Relaxed structures: Pm-3m PdCu3(110) on Pm-3m LaSn3(100)

6 cells of PdCu3(110) on 5 of LaSn3(100), with [001] along [012]; the film is strained by +3.1% and −2.8% in the plane and +0.6% along its normal. The learned potential PET-MAD placed the film on the substrate, for up to three pairs of terminations. DFT then relaxed up to 6 Å on each side of the interface, with the rest of the substrate held and the rest of the film rigid, and the same atoms of each slab alone.

The interface (90 Cu, 15 La, 30 Pd and 45 Sn atoms), relaxed in r2SCAN+rVV10:
180
Lattice="4.7812 9.5623 0 -9.5623 4.7812 0 0 0 38.4" pbc="T T F"
Sn -2.404 2.389 6.612
La -4.792 4.783 6.614
La -0.011 4.783 6.614
Sn -7.185 7.17 6.612
Sn -2.404 7.17 6.612
Sn 2.377 7.17 6.612
La -4.792 9.564 6.614
La -0.011 9.564 6.614
La 4.77 9.564 6.614
Sn -2.404 11.951 6.612
Sn -4.78 2.393 8.871
Sn 0.001 2.393 8.871
Sn -7.172 4.785 8.869
Sn -2.39 4.785 8.869
Sn 2.391 4.785 8.869
Sn -4.78 7.175 8.871
Sn 0.001 7.175 8.871
Sn -2.39 9.566 8.869
Sn 2.391 9.566 8.869
Sn -4.78 11.956 8.871
La 0 0 11.208
Sn -2.391 2.391 11.208
La -4.781 4.781 11.208
La 0 4.781 11.208
Sn -7.172 7.172 11.208
Sn -2.391 7.172 11.208
Sn 2.391 7.172 11.208
La -4.781 9.562 11.208
La 0 9.562 11.208
Sn -2.391 11.953 11.208
Sn -4.781 2.391 13.599
Sn 0 2.391 13.599
Sn -7.172 4.781 13.599
Sn -2.391 4.781 13.599
Sn 2.391 4.781 13.599
Sn -4.781 7.172 13.599
Sn 0 7.172 13.599
Sn -2.391 9.562 13.599
Sn 2.391 9.562 13.599
Sn -4.781 11.953 13.599
La -4.74 9.584 15.756
La -9.511 4.778 15.946
La -0.042 4.803 15.87
Sn 2.358 7.183 15.869
Sn -2.378 11.907 15.904
Sn -2.363 2.354 15.952
La -4.8 4.702 16.006
Sn -7.143 7.147 15.976
Sn -2.432 7.176 15.979
La -0.012 9.52 16.073
Sn -6.919 9.35 18.107
Sn -5.176 11.835 18.172
Sn 0.374 11.722 18.547
Sn -2.685 5.323 18.556
Sn -3.06 9.376 18.585
Sn -5.506 6.675 18.732
Sn 3.011 10.231 18.677
Sn 0.773 7.403 18.779
Sn -2.434 13.136 18.798
Sn -0.197 3.727 18.859
Pd -4.819 4.316 20.062
Pd -3.288 7.364 20.249
Pd 3.06 8.075 20.239
Pd -1.577 10.761 20.185
Cu -2.447 2.949 20.316
Pd 1.52 5.222 20.336
Cu 0.784 9.585 20.269
Pd -0.027 1.699 20.376
Cu -7.238 5.556 20.413
Cu -0.944 6.191 20.359
Cu -5.631 8.723 20.372
Cu -4.023 11.72 20.445
Cu -1.267 8.479 21.527
Cu -0.435 4.003 21.647
Cu -2.881 5.182 21.621
Cu -7.656 7.717 21.627
Cu -3.571 9.578 21.622
Cu 0.331 11.713 21.625
Cu -2.021 12.866 21.635
Cu -5.241 6.429 21.651
Cu 1.053 7.325 21.673
Cu 2.757 10.331 21.665
Cu -6.02 10.817 21.698
Cu -4.469 13.91 21.652
Cu -0.063 1.832 22.945
Pd -2.441 3.022 22.923
Cu -4.843 4.27 22.889
Cu 1.527 5.089 22.939
Pd -7.264 5.471 22.928
Pd -0.889 6.241 22.909
Cu -3.24 7.411 22.901
Cu 3.107 8.201 22.927
Pd -5.619 8.63 22.929
Pd 0.698 9.487 22.902
Cu -1.642 10.646 22.879
Pd -4.015 11.78 22.958
Cu -0.463 4.055 24.213
Cu -2.857 5.229 24.213
Cu -5.249 6.436 24.222
Cu 1.103 7.264 24.226
Cu -7.637 7.655 24.213
Cu -1.271 8.44 24.193
Cu -3.627 9.604 24.221
Cu 2.717 10.409 24.229
Cu -6.032 10.816 24.242
Cu 0.325 11.642 24.222
Cu -2.049 12.831 24.217
Cu -4.452 13.994 24.222
Pd -0.067 1.859 25.511
Cu -2.458 3.054 25.511
Pd -4.848 4.249 25.511
Pd 1.526 5.046 25.511
Cu -7.239 5.444 25.511
Cu -0.864 6.241 25.511
Pd -3.255 7.436 25.511
Pd 3.12 8.233 25.511
Cu -5.645 8.632 25.511
Cu 0.73 9.429 25.511
Pd -1.661 10.624 25.511
Cu -4.052 11.819 25.511
Cu -0.466 4.05 26.815
Cu -2.856 5.245 26.815
Cu -5.247 6.44 26.815
Cu 1.128 7.237 26.815
Cu -7.638 7.636 26.815
Cu -1.263 8.433 26.815
Cu -3.653 9.628 26.815
Cu 2.722 10.425 26.815
Cu -6.044 10.823 26.815
Cu 0.331 11.62 26.815
Cu -2.06 12.815 26.815
Cu -4.45 14.011 26.815
Cu -0.067 1.858 28.104
Pd -2.457 3.054 28.09
Cu -4.848 4.248 28.104
Cu 1.526 5.045 28.104
Pd -7.238 5.444 28.09
Pd -0.863 6.241 28.09
Cu -3.255 7.436 28.104
Cu 3.12 8.233 28.104
Pd -5.644 8.632 28.09
Pd 0.731 9.428 28.09
Cu -1.661 10.623 28.104
Pd -4.05 11.819 28.09
Cu -0.458 4.046 29.373
Cu -2.864 5.249 29.372
Cu -5.239 6.436 29.373
Cu 1.135 7.233 29.373
Cu -7.646 7.64 29.372
Cu -1.271 8.437 29.372
Cu -3.646 9.624 29.373
Cu 2.729 10.421 29.373
Cu -6.052 10.827 29.372
Cu 0.323 11.624 29.372
Cu -2.052 12.811 29.373
Cu -4.458 14.015 29.372
Pd -0.069 1.858 30.741
Cu -2.46 3.053 30.697
Pd -4.85 4.249 30.741
Pd 1.525 5.046 30.741
Cu -7.241 5.444 30.697
Cu -0.866 6.24 30.697
Pd -3.256 7.436 30.741
Pd 3.118 8.233 30.741
Cu -5.647 8.631 30.697
Cu 0.728 9.428 30.697
Pd -1.663 10.624 30.741
Cu -4.053 11.818 30.697
Cu -0.544 4.086 31.849
Cu -2.786 5.206 31.847
Cu -5.325 6.476 31.849
Cu 1.049 7.273 31.849
Cu -7.567 7.597 31.847
Cu -1.192 8.393 31.847
Cu -3.732 9.664 31.849
Cu 2.643 10.461 31.849
Cu -5.973 10.784 31.847
Cu 0.402 11.581 31.847
Cu -2.138 12.851 31.849
Cu -4.379 13.972 31.847

The strained slab of Pm-3m PdCu3(110) alone (90 Cu and 30 Pd atoms), relaxed in r2SCAN+rVV10:
120
Lattice="4.7812 9.5623 0 -9.5623 4.7812 0 0 0 25.6" pbc="T T F"
Pd -0.061 1.843 7.054
Cu -2.451 3.038 7.149
Pd -4.84 4.235 7.054
Pd 1.535 5.032 7.054
Cu -7.23 5.432 7.149
Cu -0.855 6.228 7.148
Pd -3.246 7.423 7.054
Pd 3.13 8.222 7.054
Cu -5.64 8.614 7.148
Cu 0.738 9.416 7.149
Pd -1.653 10.611 7.055
Cu -4.042 11.809 7.148
Cu -0.447 4.031 8.32
Cu -2.857 5.237 8.32
Cu -5.227 6.421 8.321
Cu 1.148 7.219 8.32
Cu -7.642 7.628 8.322
Cu -1.265 8.425 8.32
Cu -3.637 9.61 8.319
Cu 2.74 10.406 8.323
Cu -6.044 10.814 8.318
Cu 0.328 11.612 8.323
Cu -2.04 12.797 8.322
Cu -4.451 14.003 8.323
Cu -0.059 1.845 9.608
Pd -2.449 3.041 9.643
Cu -4.839 4.237 9.608
Cu 1.536 5.033 9.608
Pd -7.23 5.432 9.643
Pd -0.855 6.228 9.642
Cu -3.246 7.423 9.608
Cu 3.129 8.219 9.608
Pd -5.637 8.618 9.642
Pd 0.738 9.414 9.643
Cu -1.653 10.609 9.608
Pd -4.043 11.805 9.643
Cu -0.453 4.035 10.922
Cu -2.85 5.234 10.922
Cu -5.235 6.426 10.923
Cu 1.14 7.222 10.923
Cu -7.632 7.624 10.923
Cu -1.257 8.42 10.922
Cu -3.642 9.612 10.922
Cu 2.733 10.409 10.923
Cu -6.038 10.811 10.922
Cu 0.337 11.608 10.923
Cu -2.047 12.8 10.922
Cu -4.444 13.998 10.923
Pd -0.058 1.845 12.206
Cu -2.449 3.04 12.206
Pd -4.839 4.236 12.206
Pd 1.536 5.032 12.206
Cu -7.23 5.431 12.206
Cu -0.855 6.228 12.206
Pd -3.246 7.423 12.206
Pd 3.129 8.22 12.206
Cu -5.636 8.618 12.206
Cu 0.739 9.415 12.206
Pd -1.652 10.61 12.206
Cu -4.043 11.806 12.206
Cu -0.457 4.036 13.51
Cu -2.847 5.232 13.51
Cu -5.238 6.427 13.51
Cu 1.137 7.224 13.51
Cu -7.628 7.622 13.51
Cu -1.254 8.419 13.51
Cu -3.644 9.614 13.51
Cu 2.731 10.411 13.51
Cu -6.035 10.81 13.51
Cu 0.34 11.607 13.51
Cu -2.05 12.802 13.51
Cu -4.441 13.997 13.51
Cu -0.058 1.844 14.799
Pd -2.447 3.04 14.785
Cu -4.839 4.235 14.799
Cu 1.536 5.032 14.799
Pd -7.229 5.431 14.785
Pd -0.854 6.227 14.785
Cu -3.245 7.422 14.799
Cu 3.129 8.219 14.799
Pd -5.635 8.618 14.785
Pd 0.74 9.415 14.785
Cu -1.652 10.61 14.799
Pd -4.041 11.805 14.785
Cu -0.449 4.032 16.068
Cu -2.855 5.236 16.067
Cu -5.23 6.423 16.068
Cu 1.145 7.22 16.068
Cu -7.636 7.627 16.067
Cu -1.262 8.423 16.067
Cu -3.636 9.611 16.068
Cu 2.738 10.407 16.068
Cu -6.043 10.814 16.067
Cu 0.332 11.611 16.067
Cu -2.043 12.798 16.068
Cu -4.449 14.001 16.067
Pd -0.06 1.845 17.436
Cu -2.45 3.039 17.392
Pd -4.841 4.235 17.436
Pd 1.534 5.032 17.436
Cu -7.232 5.43 17.392
Cu -0.857 6.227 17.392
Pd -3.247 7.423 17.436
Pd 3.128 8.22 17.436
Cu -5.638 8.617 17.392
Cu 0.737 9.414 17.392
Pd -1.653 10.61 17.436
Cu -4.044 11.805 17.392
Cu -0.535 4.072 18.544
Cu -2.776 5.193 18.542
Cu -5.316 6.463 18.544
Cu 1.059 7.26 18.544
Cu -7.558 7.583 18.542
Cu -1.183 8.38 18.542
Cu -3.723 9.65 18.544
Cu 2.652 10.447 18.544
Cu -5.964 10.771 18.542
Cu 0.411 11.567 18.542
Cu -2.129 12.838 18.544
Cu -4.37 13.958 18.542

The interface (90 Cu, 15 La, 30 Pd and 45 Sn atoms), relaxed in r2SCAN+rVV10:
180
Lattice="4.7812 9.5623 0 -9.5623 4.7812 0 0 0 40.32" pbc="T T F"
Sn -4.788 2.398 7.373
Sn -0.006 2.398 7.373
Sn -7.168 4.755 7.367
Sn -2.386 4.755 7.367
Sn -4.788 7.18 7.373
Sn -0.006 7.18 7.373
Sn -7.168 9.536 7.367
Sn -2.386 9.536 7.367
Sn 2.395 9.536 7.367
Sn -4.788 11.961 7.373
Sn -2.389 2.389 9.491
Sn -7.17 7.17 9.491
Sn -2.389 7.17 9.491
Sn 2.393 7.17 9.491
Sn -2.389 11.951 9.491
La -4.784 4.781 9.989
La -0.003 4.781 9.989
La -4.784 9.562 9.989
La -0.003 9.562 9.989
La 4.778 9.562 9.989
Sn -4.781 2.391 12.238
Sn 0 2.391 12.238
Sn -7.172 4.781 12.238
Sn -2.391 4.781 12.238
Sn 2.391 4.781 12.238
Sn -4.781 7.172 12.238
Sn 0 7.172 12.238
Sn -2.391 9.562 12.238
Sn 2.391 9.562 12.238
Sn -4.781 11.953 12.238
La 0 0 14.629
Sn -2.391 2.391 14.629
La -4.781 4.781 14.629
La 0 4.781 14.629
Sn -7.172 7.172 14.629
Sn -2.391 7.172 14.629
Sn 2.391 7.172 14.629
La -4.781 9.562 14.629
La 0 9.562 14.629
Sn -2.391 11.953 14.629
Sn -7.134 4.648 17.019
Sn -0.023 7.306 17.006
Sn -7.159 9.461 16.993
Sn 2.349 9.751 16.998
Sn -4.754 2.401 17.067
Sn -0.151 2.469 17.071
Sn -2.4 4.829 17.103
Sn -4.731 7.088 17.051
Sn -4.579 11.813 17.062
Sn -2.38 9.496 17.168
Sn 2.512 7.237 18.876
Sn -7.392 7.101 19.176
La -4.788 14.281 19.263
La 0.142 5.136 19.362
La -4.825 4.637 19.506
La -4.976 9.223 19.493
La 0.143 9.748 19.54
Sn -2.782 11.673 19.899
Sn -1.943 2.718 19.993
Sn -2.273 7.194 19.984
Pd 0.526 3.42 21.418
Pd 2.2 6.995 21.419
Pd -2.596 9.411 21.465
Pd -1.143 0.632 21.59
Pd -5.757 2.886 21.583
Cu -1.921 4.951 21.59
Pd -4.259 6.302 21.569
Cu -6.621 7.271 21.587
Cu -0.277 7.859 21.63
Cu -4.846 11.022 21.625
Cu -3.496 1.795 21.721
Cu -3.413 13.545 21.718
Cu -6.999 9.53 22.674
Cu 0.247 5.761 22.767
Cu -4.658 8.487 22.783
Cu 1.68 9.095 22.82
Cu -1.438 2.807 22.925
Cu -3.855 4.025 22.906
Cu -6.195 5.111 22.864
Cu -8.586 6.2 22.886
Cu -2.286 7.181 22.904
Cu -0.609 10.227 22.884
Cu 4.027 8.081 22.972
Cu -2.895 11.455 23.02
Cu 0.594 3.709 24.113
Cu 2.126 6.889 24.097
Pd -6.601 7.351 24.116
Pd -5.049 10.568 24.137
Cu -1.038 0.608 24.201
Pd -3.422 1.755 24.199
Cu -5.772 2.953 24.192
Pd -8.195 4.105 24.218
Pd -1.807 4.991 24.153
Cu -4.236 6.179 24.168
Pd -0.236 8.041 24.154
Cu -2.644 9.29 24.158
Cu -4.636 8.35 25.45
Cu 1.754 9.103 25.437
Cu -7.013 9.521 25.428
Cu -1.427 2.778 25.47
Cu -3.804 3.963 25.466
Cu -6.206 5.155 25.457
Cu 0.19 5.904 25.456
Cu -8.578 6.34 25.462
Cu -2.232 7.133 25.482
Cu -0.635 10.284 25.451
Cu -3.034 11.492 25.499
Cu -5.434 12.711 25.487
Pd -1.031 0.556 26.753
Cu -3.422 1.751 26.753
Pd -5.812 2.946 26.753
Pd 0.563 3.743 26.753
Cu -8.203 4.142 26.753
Cu -1.828 4.939 26.753
Pd -4.219 6.134 26.753
Pd 2.156 6.931 26.753
Cu -6.609 7.329 26.753
Cu -0.234 8.126 26.753
Pd -2.625 9.321 26.753
Cu -5.015 10.517 26.753
Cu -1.43 2.747 28.056
Cu -3.82 3.943 28.056
Cu -6.211 5.138 28.056
Cu 0.164 5.935 28.056
Cu -8.601 6.333 28.056
Cu -2.226 7.13 28.056
Cu -4.617 8.325 28.056
Cu 1.758 9.122 28.056
Cu -7.008 9.521 28.056
Cu -0.633 10.317 28.056
Cu -3.023 11.513 28.056
Cu -5.414 12.708 28.056
Cu -1.031 0.555 29.345
Pd -3.421 1.751 29.331
Cu -5.812 2.946 29.345
Cu 0.563 3.742 29.345
Pd -8.202 4.141 29.331
Pd -1.827 4.938 29.331
Cu -4.218 6.133 29.345
Cu 2.156 6.93 29.345
Pd -6.608 7.329 29.331
Pd -0.233 8.126 29.331
Cu -2.625 9.321 29.345
Pd -5.014 10.516 29.331
Cu -1.422 2.743 30.614
Cu -3.828 3.947 30.613
Cu -6.203 5.134 30.614
Cu 0.172 5.931 30.614
Cu -8.609 6.337 30.613
Cu -2.235 7.134 30.613
Cu -4.609 8.321 30.614
Cu 1.765 9.118 30.614
Cu -7.016 9.525 30.613
Cu -0.641 10.322 30.613
Cu -3.016 11.509 30.614
Cu -5.422 12.712 30.613
Cu -3.423 1.75 31.938
Cu -8.205 4.141 31.938
Cu -1.83 4.938 31.938
Cu -6.611 7.328 31.938
Cu -0.236 8.125 31.938
Cu -5.017 10.516 31.938
Pd -1.033 0.556 31.982
Pd -5.814 2.946 31.982
Pd 0.561 3.743 31.982
Pd -4.22 6.134 31.982
Pd 2.155 6.931 31.982
Pd -2.627 9.321 31.982
Cu -1.508 2.783 33.09
Cu -3.749 3.903 33.089
Cu -6.289 5.174 33.09
Cu 0.086 5.971 33.09
Cu -8.531 6.294 33.089
Cu -2.156 7.091 33.089
Cu -4.696 8.361 33.09
Cu 1.679 9.158 33.09
Cu -6.937 9.482 33.089
Cu -0.562 10.278 33.089
Cu -3.102 11.549 33.09
Cu -5.343 12.669 33.089

The interface (90 Cu, 15 La, 30 Pd and 45 Sn atoms), relaxed in r2SCAN+rVV10:
180
Lattice="4.7812 9.5623 0 -9.5623 4.7812 0 0 0 38.4" pbc="T T F"
Sn -2.404 2.389 6.616
La -4.792 4.783 6.618
La -0.011 4.783 6.618
Sn -7.185 7.17 6.616
Sn -2.404 7.17 6.616
Sn 2.377 7.17 6.616
La -4.792 9.564 6.618
La -0.011 9.564 6.618
La 4.77 9.564 6.618
Sn -2.404 11.951 6.616
Sn -4.78 2.393 8.875
Sn 0.001 2.393 8.875
Sn -7.172 4.785 8.873
Sn -2.39 4.785 8.873
Sn 2.391 4.785 8.873
Sn -4.78 7.175 8.875
Sn 0.001 7.175 8.875
Sn -2.39 9.566 8.873
Sn 2.391 9.566 8.873
Sn -4.78 11.956 8.875
La 0 0 11.212
Sn -2.391 2.391 11.212
La -4.781 4.781 11.212
La 0 4.781 11.212
Sn -7.172 7.172 11.212
Sn -2.391 7.172 11.212
Sn 2.391 7.172 11.212
La -4.781 9.562 11.212
La 0 9.562 11.212
Sn -2.391 11.953 11.212
Sn -4.781 2.391 13.603
Sn 0 2.391 13.603
Sn -7.172 4.781 13.603
Sn -2.391 4.781 13.603
Sn 2.391 4.781 13.603
Sn -4.781 7.172 13.603
Sn 0 7.172 13.603
Sn -2.391 9.562 13.603
Sn 2.391 9.562 13.603
Sn -4.781 11.953 13.603
Sn 2.416 7.15 15.796
La -0.044 9.567 15.806
La -0.044 4.733 15.929
Sn -2.386 7.217 15.878
La -4.737 14.304 15.913
Sn -2.405 2.387 15.968
La -4.77 4.842 16.01
Sn -7.184 7.193 15.993
Sn -2.378 11.939 15.989
La -4.791 9.59 16.055
Sn 0.452 7.15 18.118
Sn 2.192 9.688 18.111
Sn -6.905 4.373 18.583
Sn -4.954 7.459 18.618
Sn -4.074 2.981 18.714
Sn 1.862 4.246 18.709
Sn -2.289 5.868 18.706
Sn -5.526 11.851 18.702
Sn 0.148 1.357 18.802
Sn -1.492 9.775 18.758
Cu -4.777 5.344 20.145
Cu -5.352 9.656 20.11
Cu -6.991 6.631 20.214
Cu 1.643 6.369 20.279
Cu -0.72 7.453 20.34
Cu -3.151 8.534 20.27
Cu 3.3 9.293 20.345
Cu 1.003 10.491 20.288
Cu -1.578 11.907 20.268
Cu -3.803 12.975 20.307
Cu 0.066 3.224 20.405
Cu -2.176 3.987 20.353
Pd -4.267 3.187 21.517
Cu -6.656 4.466 21.541
Pd -9.027 5.652 21.509
Pd -2.709 6.305 21.466
Cu -5.066 7.543 21.526
Pd -7.408 8.874 21.5
Pd -1.109 9.661 21.506
Cu -3.469 10.746 21.486
Pd -5.806 11.873 21.505
Cu -1.847 1.925 21.555
Cu -0.279 5.299 21.561
Cu 1.292 8.406 21.575
Cu -2.256 4.176 22.847
Cu -4.666 5.377 22.819
Cu 1.727 6.223 22.846
Cu -7.058 6.643 22.828
Cu -0.726 7.432 22.844
Cu -3.053 8.549 22.816
Cu 3.348 9.325 22.845
Cu -5.406 9.737 22.82
Cu 0.907 10.579 22.845
Cu -1.491 11.813 22.839
Cu -3.865 12.981 22.832
Cu 0.15 3.044 22.863
Pd -1.859 1.993 24.12
Cu -4.26 3.208 24.117
Pd -6.654 4.425 24.122
Pd -0.272 5.22 24.129
Cu -9.032 5.601 24.113
Cu -2.674 6.378 24.101
Pd -5.048 7.573 24.123
Pd 1.316 8.39 24.133
Cu -7.428 8.806 24.114
Cu -1.075 9.6 24.115
Pd -3.454 10.771 24.107
Cu -5.845 11.948 24.115
Cu 0.127 3.008 25.407
Cu -2.263 4.203 25.407
Cu -4.654 5.399 25.407
Cu 1.721 6.196 25.407
Cu -7.044 6.594 25.407
Cu -0.67 7.391 25.407
Cu -3.06 8.586 25.407
Cu 3.315 9.383 25.407
Cu -5.451 9.781 25.407
Cu 0.924 10.578 25.407
Cu -1.466 11.774 25.407
Cu -3.857 12.969 25.407
Cu -1.865 2.012 26.71
Pd -4.255 3.207 26.71
Cu -6.646 4.403 26.71
Cu -0.271 5.199 26.71
Pd -9.037 5.598 26.71
Pd -2.662 6.395 26.71
Cu -5.052 7.59 26.71
Cu 1.323 8.387 26.71
Pd -7.443 8.785 26.71
Pd -1.068 9.582 26.71
Cu -3.459 10.777 26.71
Pd -5.849 11.973 26.71
Cu 0.127 3.008 27.987
Cu -2.263 4.202 27.983
Cu -4.654 5.399 27.987
Cu 1.721 6.196 27.987
Cu -7.044 6.593 27.983
Cu -0.669 7.39 27.983
Cu -3.06 8.586 27.987
Cu 3.315 9.383 27.987
Cu -5.45 9.78 27.983
Cu 0.925 10.577 27.983
Cu -1.466 11.774 27.987
Cu -3.856 12.968 27.983
Pd -1.866 2.013 29.271
Cu -4.258 3.205 29.29
Pd -6.647 4.403 29.271
Pd -0.272 5.2 29.271
Cu -9.039 5.596 29.29
Cu -2.664 6.393 29.29
Pd -5.053 7.591 29.271
Pd 1.321 8.387 29.271
Cu -7.445 8.783 29.29
Cu -1.071 9.58 29.29
Pd -3.46 10.778 29.271
Cu -5.852 11.971 29.29
Cu 0.133 3.004 30.595
Cu -2.269 4.206 30.596
Cu -4.648 5.394 30.595
Cu 1.727 6.191 30.595
Cu -7.051 6.597 30.596
Cu -0.676 7.394 30.596
Cu -3.054 8.582 30.595
Cu 3.321 9.378 30.595
Cu -5.457 9.784 30.596
Cu 0.918 10.581 30.596
Cu -1.461 11.769 30.595
Cu -3.863 12.972 30.596
Cu -1.865 2.01 31.774
Cu -6.647 4.401 31.774
Cu -0.272 5.197 31.774
Cu -5.053 7.588 31.774
Cu 1.322 8.385 31.774
Cu -3.459 10.775 31.774
Pd -4.256 3.207 31.855
Pd -9.037 5.598 31.855
Pd -2.662 6.395 31.855
Pd -7.444 8.785 31.855
Pd -1.069 9.582 31.855
Pd -5.85 11.973 31.855

The strained slab of Pm-3m PdCu3(110) alone (90 Cu and 30 Pd atoms), relaxed in r2SCAN+rVV10:
120
Lattice="4.7812 9.5623 0 -9.5623 4.7812 0 0 0 25.6" pbc="T T F"
Cu 0.059 3.047 7.043
Cu -2.176 4.167 7.042
Cu -4.731 5.445 7.041
Cu 1.648 6.241 7.042
Cu -6.968 6.561 7.042
Cu -0.59 7.355 7.043
Cu -3.133 8.627 7.042
Cu 3.236 9.428 7.042
Cu -5.367 9.749 7.043
Cu 1.002 10.548 7.043
Cu -1.535 11.816 7.043
Cu -3.771 12.931 7.042
Cu -1.86 2.016 8.203
Pd -4.249 3.216 8.158
Cu -6.642 4.407 8.202
Cu -0.265 5.203 8.202
Pd -9.034 5.598 8.158
Pd -2.659 6.396 8.157
Cu -5.049 7.595 8.202
Cu 1.325 8.392 8.202
Pd -7.437 8.792 8.158
Pd -1.065 9.585 8.159
Cu -3.452 10.781 8.203
Pd -5.844 11.979 8.157
Cu 0.145 3.005 9.516
Cu -2.269 4.214 9.518
Cu -4.638 5.399 9.517
Cu 1.738 6.195 9.517
Cu -7.053 6.604 9.516
Cu -0.678 7.4 9.517
Cu -3.044 8.583 9.517
Cu 3.33 9.381 9.518
Cu -5.458 9.793 9.517
Cu 0.916 10.59 9.517
Cu -1.448 11.772 9.517
Cu -3.864 12.978 9.518
Pd -1.86 2.017 10.808
Cu -4.25 3.212 10.796
Pd -6.641 4.407 10.807
Pd -0.266 5.203 10.807
Cu -9.032 5.601 10.796
Cu -2.657 6.399 10.796
Pd -5.048 7.595 10.807
Pd 1.327 8.392 10.807
Cu -7.438 8.79 10.796
Cu -1.063 9.586 10.796
Pd -3.453 10.781 10.807
Cu -5.844 11.977 10.796
Cu 0.132 3.013 12.092
Cu -2.258 4.208 12.092
Cu -4.649 5.403 12.092
Cu 1.726 6.2 12.092
Cu -7.04 6.598 12.092
Cu -0.665 7.395 12.092
Cu -3.055 8.591 12.092
Cu 3.32 9.387 12.092
Cu -5.446 9.786 12.092
Cu 0.929 10.583 12.092
Cu -1.461 11.778 12.092
Cu -3.852 12.973 12.092
Cu -1.86 2.016 13.395
Pd -4.25 3.212 13.395
Cu -6.641 4.407 13.395
Cu -0.266 5.204 13.395
Pd -9.032 5.602 13.395
Pd -2.657 6.399 13.395
Cu -5.047 7.595 13.395
Cu 1.327 8.391 13.395
Pd -7.438 8.79 13.395
Pd -1.063 9.587 13.395
Cu -3.454 10.782 13.395
Pd -5.844 11.977 13.395
Cu 0.132 3.013 14.672
Cu -2.258 4.207 14.669
Cu -4.649 5.403 14.672
Cu 1.726 6.2 14.672
Cu -7.039 6.597 14.669
Cu -0.664 7.394 14.669
Cu -3.055 8.591 14.672
Cu 3.32 9.388 14.672
Cu -5.445 9.785 14.669
Cu 0.93 10.582 14.669
Cu -1.461 11.778 14.672
Cu -3.851 12.972 14.669
Pd -1.861 2.017 15.957
Cu -4.253 3.21 15.975
Pd -6.642 4.408 15.957
Pd -0.267 5.205 15.957
Cu -9.034 5.6 15.975
Cu -2.659 6.397 15.975
Pd -5.048 7.595 15.957
Pd 1.326 8.392 15.957
Cu -7.44 8.788 15.975
Cu -1.066 9.585 15.975
Pd -3.455 10.783 15.957
Cu -5.847 11.975 15.975
Cu 0.138 3.008 17.28
Cu -2.264 4.211 17.282
Cu -4.643 5.399 17.28
Cu 1.732 6.196 17.28
Cu -7.046 6.601 17.282
Cu -0.671 7.398 17.282
Cu -3.049 8.586 17.28
Cu 3.326 9.383 17.28
Cu -5.452 9.789 17.282
Cu 0.923 10.586 17.282
Cu -1.456 11.774 17.28
Cu -3.858 12.976 17.282
Cu -1.86 2.014 18.459
Pd -4.251 3.212 18.54
Cu -6.642 4.405 18.459
Cu -0.267 5.202 18.459
Pd -9.032 5.602 18.54
Pd -2.657 6.399 18.54
Cu -5.048 7.593 18.459
Cu 1.327 8.389 18.459
Pd -7.439 8.79 18.54
Pd -1.064 9.587 18.54
Cu -3.454 10.78 18.459
Pd -5.845 11.977 18.54
